Relaxed surfaces of Er2SO6 (C2/c)

Miller indices refer to the conventional cell with roughly a = 13.2 Å, b = 4.1 Å, c = 7.8 Å, beta = 107.5°. A slab's termination, or an adsorbate's site, needn't be the most stable one. Unless it was free, the lattice is the bulk crystal's, which may come from another functional.

A (310) slab (16 Er, 48 O and 8 S atoms), relaxed in r2SCAN:
72
Lattice="7.9287 0 0 2.0524 8.7961 0 0 0 26.6303" pbc="T T F"
O 2.05 0.995 7.696
O 9.093 7.778 8.048
O 2.038 3.901 8.119
O 6.713 7.59 8.119
O 5.667 1.01 8.162
O 6.001 3.746 8.436
S 7.862 8.411 8.59
O 3.968 7.566 8.804
S 1.965 0.25 8.937
Er 3.957 2.989 8.881
Er 8.075 3.122 8.924
Er 2.081 5.902 9.002
Er 5.932 5.786 9.186
O 0.742 0.706 9.683
O 8.009 5.181 9.722
O 3.144 0.632 9.783
O 3.959 5.021 9.778
O 7.925 8.348 10.088
O 1.967 3.263 10.559
O 4.751 2.18 10.988
O 7.154 2.156 10.987
O 2.046 6.593 11.074
O 5.948 6.669 11.213
O 5.986 4.223 11.437
S 5.961 2.771 11.624
Er 7.983 5.961 11.85
Er 9.945 8.718 11.835
Er 3.972 5.858 11.893
Er 5.983 8.744 11.899
S 1.961 3.042 12.008
O 1.959 1.613 12.305
O 3.165 3.677 12.613
O 8.702 3.692 12.615
O 3.979 7.929 12.583
O 7.976 8.036 12.665
O 5.949 2.453 13.056
O 1.98 6.225 13.574
O 7.882 0.642 13.966
O 3.949 0.749 14.048
O 4.763 5.001 14.017
O 7.156 4.986 14.015
O 5.97 7.065 14.325
S 5.968 5.636 14.622
Er 3.957 2.82 14.737
Er 3.998 8.73 14.732
Er 7.874 2.717 14.781
Er 7.965 8.756 14.796
S 1.968 5.907 15.007
O 1.943 4.455 15.194
O 1.981 2.008 15.418
O 5.883 2.085 15.556
O 3.177 6.498 15.642
O 8.703 6.522 15.644
O 5.962 5.415 16.071
O 7.932 0.33 16.542
O 4.784 8.046 16.848
O 7.848 3.497 16.908
O 3.969 3.657 16.853
O 7.186 7.972 16.947
Er 1.997 2.892 17.444
Er 5.848 2.776 17.629
Er 7.783 5.556 17.706
Er 3.972 5.689 17.749
S 5.964 8.427 17.694
O 3.961 1.112 17.826
S 0.067 0.267 18.041
O 1.928 4.932 18.195
O 1.216 1.088 18.512
O 5.891 4.777 18.511
O 2.262 7.668 18.468
O 6.764 0.9 18.582
O 5.878 7.683 18.935

A (20-1) slab (8 Er, 24 O and 4 S atoms), relaxed in r2SCAN:
36
Lattice="4.1186 0 0 2.0593 8.5869 0 0 0 25.6962" pbc="T T F"
O 2.659 0.007 7.558
O 3.206 6.653 7.654
O 1.999 2.815 7.918
S 3.972 7.677 8.409
Er 4.091 2.092 8.503
Er 2.021 4.855 8.691
O 4.027 4.164 9.231
O 4.876 6.922 9.329
O 3.026 8.475 9.27
O 3.177 1.055 10.475
O 1.418 2.716 10.595
O 2.136 5.368 10.816
S 2.275 1.825 11.374
Er 4.157 4.732 11.421
Er 2.097 7.51 11.413
O 4.2 6.826 12.088
O 1.458 0.908 12.168
O 3.151 2.628 12.272
O 0.967 3.695 13.424
O 2.66 5.415 13.528
O 1.978 8.083 13.608
Er 4.08 1.591 14.275
S 1.843 4.498 14.322
Er 4.081 7.4 14.283
O 1.983 0.954 14.881
O 2.701 3.606 15.102
O 5.06 5.267 15.221
O 3.152 6.435 16.426
O 5.421 7.987 16.367
O 4.21 2.158 16.465
Er 2.097 1.468 17.005
Er 4.146 4.231 17.193
S 2.206 7.232 17.287
O 2.12 3.507 17.779
O 2.971 8.257 18.043
O 5.578 6.316 18.138

A (110) slab (12 Er, 36 O and 6 S atoms), relaxed in r2SCAN with the first 24 atoms held:
54
Lattice="6.9035 0 0 -2.3572 7.5702 0 0 0 28.921" pbc="T T F"
O 0.502 6.343 11.627
O -0.544 1.905 12.305
S 3.975 5.316 12.289
S 5.018 1.489 12.72
O 2.633 4.901 12.703
O 1.587 0.462 13.381
O 0.358 4.231 13.543
O 4.82 5.577 13.456
O 5.109 0.263 13.557
O 4.4 2.551 13.559
Er 1.927 2.639 13.746
Er 0.723 6.417 13.826
Er 0.138 0.006 15.095
Er -1.066 3.783 15.174
O 0.503 2.191 15.378
O 3.364 3.872 15.362
O 2.655 6.159 15.363
O 2.944 0.845 15.465
O -0.727 5.96 15.54
O 5.131 1.522 16.218
S 2.746 4.934 16.201
S 3.79 1.106 16.632
O 1.404 4.518 16.616
O 0.359 0.08 17.294
O -0.361 1.688 7.308
S 6.226 1.889 8.68
O 4.928 2.601 8.887
O 0.353 2.696 9.415
O 6.155 0.579 9.452
O 2.606 0.701 9.578
Er 2.924 2.867 9.791
O 1.899 4.807 9.833
Er 1.886 6.935 10.058
Er 1.224 0.447 11.2
Er 0.325 4.169 11.277
O 4.627 4.295 11.406
O 4.189 1.235 11.544
O 3.875 6.561 11.458
O 1.815 2.563 11.588
O -0.954 3.859 17.333
O 3.575 5.187 17.377
O 3.137 2.128 17.515
O 1.532 7.431 17.463
Er 0.535 2.254 17.644
Er -0.363 5.975 17.721
Er 3.521 7.057 18.863
O 5.865 1.616 19.088
Er 4.84 3.556 19.13
O -1.746 5.721 19.343
O 0.507 3.726 19.506
O 1.609 5.844 19.469
O 2.836 3.822 20.034
S 1.538 4.534 20.241
O 1.221 4.735 21.613
